Relaxed point defects in MgMo3B8 (C2/m)

Each is one defect in a periodic cell, named by the atoms that it adds and removes. Nearby atoms may have rearranged, and its site needn't be the most stable one. Unless it was free, the lattice is the bulk crystal's, which may come from another functional.

One interstitial H atom (B32HMg4Mo12, net moment 0.1 μB), relaxed in r2SCAN with the lattice free:
49
Lattice="-1.1989 2.6047 -5.6263 -7.3418 5.2098 -0.1869 7.3336 5.198 0.1837" pbc="T T T"
Mg -1.206 7.824 -5.626
Mg 2.426 10.427 -5.518
B -3.378 6.963 -4.966
B -3.389 8.67 -4.999
B 0.279 4.348 -4.891
B 0.296 6.054 -4.883
B 0.297 9.553 -4.887
B 0.273 11.267 -4.899
B 3.898 6.898 -4.849
B 3.904 8.691 -4.814
Mo -1.929 5.248 -4.36
Mo -5.573 7.801 -4.428
H 4.743 7.778 -4.364
Mo -1.924 10.364 -4.355
Mo 1.756 7.812 -4.285
B -7.678 6.921 -3.709
B -3.984 4.329 -3.575
B -4.001 6.09 -3.608
B -4.012 9.529 -3.63
B -0.337 3.495 -3.518
B -0.329 6.927 -3.517
B -0.327 8.683 -3.519
B 3.345 6.079 -3.411
Mo -6.122 5.306 -2.984
Mo -2.487 7.839 -2.915
Mo 1.224 5.123 -2.759
Mo -2.321 2.586 -2.605
B -4.558 6.922 -2.208
B -0.881 4.338 -2.099
B -0.891 6.093 -2.129
B -0.901 9.52 -2.138
B 2.776 3.489 -2.029
B 2.794 6.927 -2.031
B 2.798 8.675 -2.026
B 6.453 6.064 -1.92
Mo -2.968 5.155 -1.376
Mo 0.656 2.613 -1.333
Mo 0.715 7.785 -1.288
Mo 4.348 5.242 -1.201
B -5.188 4.354 -0.859
B -5.177 6.066 -0.842
B -1.529 6.949 -0.773
B -1.527 8.657 -0.775
B -1.484 1.731 -0.697
B -1.493 3.475 -0.697
B 2.147 4.338 -0.66
B 2.138 6.053 -0.672
Mg -7.269 5.193 -0.272
Mg -3.708 7.786 -0.114
